Relaxed surfaces of IrGa2 (Fm-3m)

Miller indices refer to the conventional cell with roughly a = 5.8 Å. A slab's termination, or an adsorbate's site, needn't be the most stable one. Unless it was free, the lattice is the bulk crystal's, which may come from another functional.

A (111) slab (6 Ga and 3 Ir atoms), relaxed in RPBE:
9
Lattice="4.232 0 0 -2.116 3.665 0 0 0 22.9585" pbc="T T F"
Ga 2.116 1.222 7.336
Ir 0 0 8.072
Ga 0 2.443 8.911
Ga 0 0 10.622
Ir 0 2.443 11.479
Ga 2.116 1.222 12.337
Ga 0 2.443 14.048
Ir 2.116 1.222 14.886
Ga 0 0 15.623

A (111) slab with H added as an adsorbate (18 Ga, 1 H and 9 Ir atoms), relaxed in RPBE with the first 18 atoms held:
28
Lattice="0 7.33 0 -6.348 3.665 0 0 0 22.9585" pbc="T T F"
Ga -2.116 1.222 6.086
Ga -4.232 4.887 6.086
Ga 0 4.887 6.086
Ir 0 0 6.822
Ir -2.116 3.665 6.822
Ir -4.232 7.33 6.822
Ga -4.232 2.443 7.661
Ga 0 2.443 7.661
Ga -2.116 6.108 7.661
Ga 0 0 9.372
Ga -2.116 3.665 9.372
Ga -4.232 7.33 9.372
Ir -4.232 2.443 10.229
Ir 0 2.443 10.229
Ir -2.116 6.108 10.229
Ga -2.116 1.222 11.087
Ga -4.232 4.887 11.087
Ga 0 4.887 11.087
Ga -4.233 2.508 12.796
Ga -6.292 6.073 12.796
Ga -2.175 6.073 12.796
Ir -0.002 4.884 13.597
Ir -2.118 8.549 13.597
Ir -4.233 4.884 13.913
Ga -2.077 3.639 14.389
Ga -0.042 7.304 14.389
Ga -4.234 7.374 14.388
H -4.23 4.89 15.546
